Relaxed surfaces of GaSi2Zr3Co3 (P-62m)

Miller indices refer to the conventional cell with roughly a = 6.6 Å, c = 3.6 Å. A slab's termination, or an adsorbate's site, needn't be the most stable one. Unless it was free, the lattice is the bulk crystal's, which may come from another functional.

A (11-21) slab (30 Co, 10 Ga, 20 Si and 30 Zr atoms), relaxed in r2SCAN with the first 30 atoms held:
90
Lattice="9.8435 0 0 0 11.4525 0 0 0 26.0211" pbc="T T F"
Zr 4.487 2.358 10.958
Zr 9.409 3.368 10.958
Zr 9.409 8.084 10.958
Zr 4.487 9.094 10.958
Si 1.831 1.909 11.174
Si 6.753 3.818 11.174
Si 6.753 7.635 11.174
Si 1.831 9.544 11.174
Co 5.617 0 12.426
Ga 8.103 0 12.398
Co 0.695 5.726 12.426
Ga 3.181 5.726 12.398
Zr 2.79 0 12.83
Zr 7.711 5.726 12.83
Co 0.178 1.464 12.997
Co 5.099 4.262 12.997
Co 5.099 7.19 12.997
Co 0.178 9.989 12.997
Zr 7.188 2.358 13.407
Zr 2.267 3.368 13.407
Zr 2.267 8.084 13.407
Zr 7.188 9.094 13.407
Si 4.532 1.909 13.623
Si 9.454 3.818 13.623
Si 9.454 7.635 13.623
Si 4.532 9.544 13.623
Ga 0.96 0 14.847
Ga 5.882 5.726 14.847
Co 8.318 0 14.875
Co 3.396 5.726 14.875
Ga 3.127 0 7.459
Ga 8.049 5.726 7.459
Co 0.605 0 7.844
Co 5.526 5.726 7.844
Zr 7.198 0 8.061
Zr 2.276 5.726 8.061
Co 4.77 1.504 8.416
Si 9.073 1.926 8.417
Si 4.151 3.8 8.417
Co 9.692 4.222 8.416
Co 9.692 7.23 8.416
Si 4.151 7.652 8.417
Si 9.073 9.527 8.417
Co 4.77 9.948 8.416
Zr 1.914 2.324 8.54
Zr 6.835 3.403 8.54
Zr 6.835 8.05 8.54
Zr 1.914 9.129 8.54
Co 2.905 0 9.996
Co 7.826 5.726 9.996
Ga 5.431 0 10.094
Ga 0.51 5.726 10.094
Zr 0.087 0 10.349
Zr 5.008 5.726 10.349
Co 7.348 1.461 10.474
Co 2.427 4.265 10.474
Co 2.427 7.187 10.474
Co 7.348 9.992 10.474
Zr 5.432 0 15.314
Zr 0.51 5.726 15.314
Co 2.89 1.464 15.496
Co 7.811 4.262 15.496
Co 7.811 7.19 15.496
Co 2.89 9.988 15.496
Zr 0.044 2.345 15.865
Zr 4.966 3.381 15.865
Zr 4.966 8.071 15.865
Zr 0.044 9.108 15.865
Si 7.237 1.879 16.041
Si 2.315 3.848 16.041
Si 2.315 7.605 16.041
Si 7.237 9.574 16.041
Co 1.113 0 17.386
Ga 3.608 0 17.439
Co 6.034 5.726 17.386
Ga 8.529 5.726 17.439
Co 5.524 1.498 17.677
Co 0.603 4.228 17.677
Co 0.603 7.224 17.677
Co 5.524 9.955 17.677
Zr 8.135 0 17.78
Zr 3.213 5.726 17.78
Zr 2.701 2.441 18.227
Zr 7.623 3.285 18.227
Zr 7.623 8.167 18.227
Zr 2.701 9.012 18.227
Si 0.096 1.92 18.586
Si 5.018 3.806 18.586
Si 5.018 7.647 18.586
Si 0.096 9.532 18.586

A (11-20) slab (24 Co, 8 Ga, 16 Si and 24 Zr atoms), relaxed in r2SCAN with the first 28 atoms held:
72
Lattice="7.2921 0 0 0 11.4525 0 0 0 27.446" pbc="T T F"
Co 1.823 1.464 11.906
Co 5.469 1.464 11.906
Co 1.823 9.989 11.906
Co 5.469 9.989 11.906
Ga 0 0 12.751
Ga 3.646 0 12.751
Si 1.823 3.818 12.751
Si 5.469 3.818 12.751
Si 1.823 7.635 12.751
Si 5.469 7.635 12.751
Zr 0 5.726 13.334
Zr 3.646 5.726 13.334
Zr 0 2.358 14.112
Zr 3.646 2.358 14.112
Zr 0 9.094 14.112
Zr 3.646 9.094 14.112
Co 1.823 0 14.441
Co 5.469 0 14.441
Co 1.823 4.262 15.212
Co 5.469 4.262 15.212
Co 1.823 7.19 15.212
Co 5.469 7.19 15.212
Si 1.823 1.909 16.057
Si 5.469 1.909 16.057
Ga 0 5.726 16.057
Ga 3.646 5.726 16.057
Si 1.823 9.544 16.057
Si 5.469 9.544 16.057
Zr 0 2.226 7.629
Zr 3.646 2.226 7.629
Zr 0 9.227 7.629
Zr 3.646 9.227 7.629
Co 1.823 0 7.964
Co 5.469 0 7.964
Co 1.823 4.099 8.727
Co 5.469 4.099 8.727
Co 1.823 7.354 8.727
Co 5.469 7.354 8.727
Ga 0 5.726 8.811
Ga 3.646 5.726 8.811
Si 1.823 1.893 9.536
Si 5.469 1.893 9.536
Si 1.823 9.56 9.536
Si 5.469 9.56 9.536
Zr 0 0 10.066
Zr 3.646 0 10.066
Zr 0 3.509 10.742
Zr 3.646 3.509 10.742
Zr 0 7.944 10.742
Zr 3.646 7.944 10.742
Co 1.823 5.726 11.051
Co 5.469 5.726 11.051
Zr 0 0 16.638
Zr 3.646 0 16.638
Zr 0 3.341 17.49
Zr 3.646 3.341 17.49
Zr 0 8.112 17.49
Zr 3.646 8.112 17.49
Co 1.823 5.726 17.73
Co 5.469 5.726 17.73
Co 1.823 1.403 18.45
Co 5.469 1.403 18.45
Co 1.823 10.049 18.45
Co 5.469 10.049 18.45
Ga 0 0 19.4
Ga 3.646 0 19.4
Si 1.823 3.759 19.464
Si 5.469 3.759 19.464
Si 1.823 7.693 19.464
Si 5.469 7.693 19.464
Zr 0 5.726 19.839
Zr 3.646 5.726 19.839

A (20-21) slab (18 Co, 6 Ga, 12 Si and 18 Zr atoms, net moment 2.1 μB), relaxed in r2SCAN with the first 18 atoms held:
54
Lattice="6.6121 0 0 3.3061 9.2717 0 0 0 27.7822" pbc="T T F"
Co 1.69 4.301 12.004
Zr 1.361 1.411 12.732
Si 3.306 8.348 12.754
Zr 3.889 5.735 13.13
Ga 6.612 5.735 13.13
Co 5.767 8.073 13.104
Co 5.767 3.397 13.155
Zr 4.668 0.787 13.527
Si 3.306 3.123 13.505
Co 8.302 7.169 14.255
Si 6.612 1.944 15.006
Zr 7.974 4.279 14.984
Co 2.461 1.669 15.356
Co 5.767 6.265 15.407
Zr 3.889 8.603 15.381
Ga 6.612 8.603 15.381
Zr 4.668 3.655 15.779
Si 3.306 5.99 15.757
Co 4.714 7.64 7.896
Si 3.297 2.614 8.156
Zr 4.62 4.963 8.297
Ga 6.709 0.328 8.459
Zr 3.939 0.077 8.719
Si 6.718 6.66 8.732
Co 5.59 2.485 8.842
Co 9.143 7.166 8.844
Zr 7.954 4.289 9.008
Co 1.736 1.503 9.781
Zr 4.653 7.847 10.428
Si 3.253 5.484 10.504
Co 5.765 5.19 10.795
Co 5.766 0.497 10.863
Zr 3.892 2.886 10.873
Ga 6.635 2.871 10.936
Si 3.296 0.265 11.264
Zr 7.933 7.2 11.254
Co 5.006 0.737 16.508
Si 6.596 4.797 17.242
Zr 7.944 7.136 17.242
Ga 3.339 2.183 17.573
Zr 7.195 2.176 17.641
Co 2.444 4.543 17.613
Co 5.741 9.143 17.703
Si 3.273 8.839 18.02
Zr 4.662 6.487 18.098
Co 5.024 3.595 18.743
Zr 4.657 0.766 19.493
Co 9.079 7.212 19.607
Co 2.297 2.575 19.669
Si 6.687 7.69 19.671
Zr 7.185 4.985 19.79
Ga 3.379 4.835 19.981
Zr 1.323 0.124 20.196
Si 6.609 2.449 20.369

A (10-10) slab (12 Co, 4 Ga, 8 Si and 12 Zr atoms), relaxed in r2SCAN with the first 14 atoms held:
36
Lattice="6.6121 0 0 0 7.2921 0 0 0 24.9887" pbc="T T F"
Co 2.461 1.823 10.299
Co 2.461 5.469 10.299
Zr 0.583 0 11.762
Ga 3.306 0 11.762
Co 4.996 1.823 11.762
Zr 0.583 3.646 11.762
Ga 3.306 3.646 11.762
Co 4.996 5.469 11.762
Co 2.461 1.823 13.226
Co 2.461 5.469 13.226
Si 0 1.823 13.671
Si 0 5.469 13.671
Zr 4.668 0 14.12
Zr 4.668 3.646 14.12
Co 5.736 1.823 7.689
Co 5.736 5.469 7.689
Si 3.315 1.823 7.857
Si 3.315 5.469 7.857
Zr 1.387 0 8.401
Zr 1.387 3.646 8.401
Zr 4.663 0 9.373
Zr 4.663 3.646 9.373
Si 0.034 1.823 9.862
Si 0.034 5.469 9.862
Zr 1.366 0 15.124
Zr 1.366 3.646 15.124
Si 3.342 1.823 15.541
Si 3.342 5.469 15.541
Co 5.719 1.823 16.104
Co 5.719 5.469 16.104
Co 1.704 1.823 17.173
Co 1.704 5.469 17.173
Zr 3.642 0 17.45
Zr 3.642 3.646 17.45
Ga 0.018 0 17.541
Ga 0.018 3.646 17.541

A (21-31) slab (36 Co, 12 Ga, 24 Si and 36 Zr atoms), relaxed in r2SCAN with the first 40 atoms held:
108
Lattice="9.8435 0 0 -0.9605 15.0709 0 0 0 26.1848" pbc="T T F"
Zr 6.271 4.495 11.222
Si 5.312 7.023 11.24
Zr 5.79 12.031 11.222
Si 4.832 14.558 11.24
Co 9.098 4.758 11.53
Co 8.618 12.294 11.53
Ga 1.741 4.776 11.551
Ga 1.26 12.312 11.551
Si 8.013 2.53 11.861
Si 7.533 10.065 11.861
Co 3.659 3.275 12.047
Co 0.958 7.091 12.005
Co 3.178 10.81 12.047
Co 0.477 14.627 12.005
Zr 0.826 2.329 12.317
Zr 0.346 9.864 12.317
Zr 5.748 1.561 12.974
Zr 5.268 9.096 12.974
Si 3.091 1.079 13.101
Zr 3.57 6.087 13.083
Si 2.611 8.615 13.101
Zr 3.089 13.623 13.083
Co 6.397 6.35 13.391
Ga 8.883 6.368 13.412
Co 5.917 13.886 13.391
Ga 8.403 13.904 13.412
Si 5.312 4.122 13.722
Si 4.832 11.657 13.722
Co 8.58 1.148 13.866
Co 0.958 4.867 13.908
Co 8.1 8.683 13.866
Co 0.477 12.402 13.908
Zr 7.969 3.921 14.178
Zr 7.488 11.456 14.178
Zr 3.047 3.153 14.835
Zr 2.567 10.688 14.835
Zr 1.349 0.144 14.944
Zr 0.869 7.679 14.944
Si 0.39 2.671 14.963
Si -0.09 10.207 14.963
Ga 7.246 1.479 7.696
Ga 6.766 9.015 7.696
Zr 2.051 1.687 7.805
Zr 1.571 9.223 7.805
Si 3.124 7.094 8.059
Si 2.643 14.629 8.059
Co 4.871 1.595 8.202
Co 4.391 9.131 8.202
Co 9.044 0.164 8.546
Co 8.564 7.7 8.546
Co 6.382 3.59 8.67
Zr 5.667 6.576 8.662
Co 5.901 11.126 8.67
Zr 5.187 14.111 8.662
Ga 3.973 3.706 9.01
Ga 3.493 11.241 9.01
Si 8.066 5.384 9.167
Zr 0.927 5.919 9.221
Si 7.586 12.919 9.167
Zr 0.447 13.454 9.221
Zr 9.002 2.872 9.378
Zr 8.522 10.408 9.378
Co 1.754 3.158 9.816
Co 1.274 10.694 9.816
Si 0.906 0.886 10.025
Si 0.426 8.421 10.025
Co 6.443 1.645 10.161
Co 3.547 5.702 10.226
Co 5.962 9.181 10.161
Co 3.067 13.238 10.226
Zr 3.627 0.952 10.471
Zr 3.147 8.487 10.471
Zr 7.981 7.447 11.091
Zr 7.501 14.983 11.091
Ga 6.673 0.337 15.238
Ga 6.192 7.873 15.238
Co 4.124 0.458 15.282
Co 3.644 7.994 15.282
Co 6 2.674 15.621
Si 2.586 5.734 15.554
Co 5.519 10.21 15.621
Si 2.106 13.269 15.554
Co 8.139 6.434 15.77
Co 7.659 13.969 15.77
Zr 5.239 5.388 16.069
Zr 4.759 12.924 16.069
Zr 0.391 4.743 16.732
Zr -0.09 12.278 16.732
Zr 8.51 1.735 16.752
Zr 8.03 9.27 16.752
Co 1.65 1.997 16.913
Si 7.524 4.231 16.906
Co 1.17 9.532 16.913
Si 7.044 11.766 16.906
Ga 4.243 2.284 17.281
Ga 3.762 9.82 17.281
Co 5.775 0.312 17.436
Co 3.132 4.458 17.449
Co 5.295 7.847 17.436
Co 2.652 11.994 17.449
Si -0.092 7.385 17.592
Si -0.572 14.921 17.592
Zr 2.651 7.258 17.734
Zr 2.171 14.794 17.734
Zr 7.267 6.447 18.321
Zr 6.787 13.983 18.321
Si 4.696 5.828 18.71
Si 4.215 13.364 18.71
